Relaxed structures from a DFT study of Ge on Si's site next to a vacancy of O in SiO2 (P3221)

They can include metastable forms, forms that only their symmetry keeps from distorting, and reference structures, such as a clean host or a free molecule. Many lattices were held, and may come from another functional. Learned potentials proposed many of the starting structures, and made any amorphous part.

A supercell with the defect (1 Ge, 95 O and 47 Si atoms, charge +2), relaxed in r2SCAN:
143
Lattice="-12.2981 4.2602 0 -2.4596 -12.7805 0 7.3788 4.2602 10.8321" pbc="T T T"
Si -1.096 -1.994 0.038
Si -8.506 2.25 0.026
O -2.136 -6.161 0.384
O -4.592 -10.283 0.59
O -11.936 -6.062 0.589
O -7.028 -6.03 0.598
O -4.449 -1.908 0.564
O -9.464 -1.787 0.627
O -11.957 2.726 0.562
O -7.073 2.485 0.712
O -2.122 -11.003 1.148
O -9.471 -6.828 1.118
O -4.572 -6.748 1.162
O -6.95 -2.463 1.192
O -11.97 -2.374 1.193
O -9.552 1.767 1.175
O -4.592 1.805 1.188
O -1.932 -2.633 1.471
Si -10.937 -6.598 1.733
Si -1.204 -6.47 1.662
Si -10.991 2.147 1.745
Si -3.583 -10.731 1.772
Si -6.044 -6.514 1.786
Si -8.438 -2.251 1.786
Si -3.607 -2.237 1.884
Si -6.043 2.017 1.868
O 0.505 -3.441 2.252
O -11.481 -7.946 2.42
O -8.935 -3.667 2.411
O -6.574 -7.875 2.465
O -1.65 -7.767 2.489
O -6.506 0.615 2.534
O -1.637 0.684 2.468
O -1.4 -5.16 2.632
O -4.05 -3.612 2.557
Si -1.022 -3.622 2.695
O -3.524 -9.578 2.898
O -10.858 -5.458 2.885
O -5.99 -5.359 2.922
O -3.524 -1.027 2.916
O -8.422 -1.146 2.964
O 1.35 -1.083 2.971
O -5.995 3.157 3.013
Si -9.937 -4.309 3.476
Si -7.534 -8.453 3.632
Si -2.623 -8.441 3.592
Si -5.091 -4.247 3.645
Si -7.508 0.002 3.649
Si -2.614 0.128 3.623
Si -9.976 4.302 3.613
O -10.996 -3.121 4.012
O -1.38 -2.981 4.098
O -8.477 -7.262 4.21
O -3.6 -7.332 4.237
O -6.027 -3.071 4.222
O -8.467 1.163 4.226
O 1.407 1.22 4.22
O -3.562 1.271 4.233
O -1.698 -9.069 4.764
O -4.206 -4.856 4.844
O -9.178 -4.792 4.835
O -1.729 -0.515 4.817
O -9.077 3.663 4.789
O -4.177 3.747 4.848
O -6.679 -0.641 4.888
Si -3.677 -6.259 5.436
Si -8.573 -6.206 5.427
Si -1.233 -1.95 5.362
Si -8.547 2.27 5.407
Si 1.279 2.32 5.396
Si -6.058 -2.018 5.451
Si -3.639 2.346 5.451
Ge 1.496 -6.863 5.613
O 0.288 -1.888 5.882
O -4.584 -1.762 6.043
O 2.742 2.6 6.045
O -2.201 -6.028 6.062
O -7.119 -5.935 6.065
O -9.345 -1.912 6.115
O -7.103 2.515 6.077
O -2.18 2.562 6.106
O 2.733 -2.537 6.54
O -4.67 -6.779 6.598
O -2.146 -2.501 6.567
O -4.637 1.784 6.591
O 0.284 1.786 6.551
O -7.114 6.047 6.58
O 0.245 -6.752 6.709
O -6.948 -2.661 6.656
Si 1.249 -2.311 7.123
Si -6.129 -6.491 7.225
Si -3.603 -2.273 7.229
Si -6.101 1.996 7.233
Si -1.167 1.996 7.236
Si 3.708 1.994 7.198
Si -1.282 -6.519 7.279
Si -8.367 -2.438 7.361
O 0.733 -3.706 7.761
O -1.698 0.598 7.84
O 3.162 0.597 7.772
O -4.26 4.929 7.85
O -1.739 -7.934 7.862
O -4.116 -3.67 7.853
O -6.628 0.601 7.853
O 3.273 -8.043 7.973
O 1.263 -1.157 8.261
O -6.029 -5.395 8.406
O -1.16 -5.41 8.428
O -3.543 -1.168 8.403
O -6.035 3.096 8.424
O 3.759 3.089 8.396
O 3.934 -5.55 8.462
O -1.061 3.044 8.468
Si 2.238 -0.059 8.931
Si -5.056 -4.266 9.026
Si -0.168 -4.257 8.989
Si -7.515 -0.04 9.038
Si -2.611 -0.008 9.032
Si -5.081 4.231 9.044
Si 2.218 -8.581 9.103
Si -0.13 4.202 9.082
O 3.701 -3.251 9.606
O -5.998 -3.105 9.642
O -1.064 -3.069 9.59
O 1.363 1.093 9.648
O 1.334 -7.367 9.662
O -3.55 1.127 9.695
O -1.048 5.345 9.746
O -6.016 5.332 9.816
O 3.194 -0.713 10.058
O -4.056 3.655 10.149
O -4.122 -4.904 10.186
O 0.778 -4.861 10.153
O -6.544 -0.577 10.215
O -1.663 -0.599 10.203
O 0.914 3.621 10.18
O 5.452 3.527 10.369
Si 3.716 -2.085 10.719
Si 1.301 -6.229 10.827
Si -6.036 -1.989 10.813
Si -1.114 -1.995 10.793
Si 1.401 2.215 10.802
Si -3.561 2.275 10.829
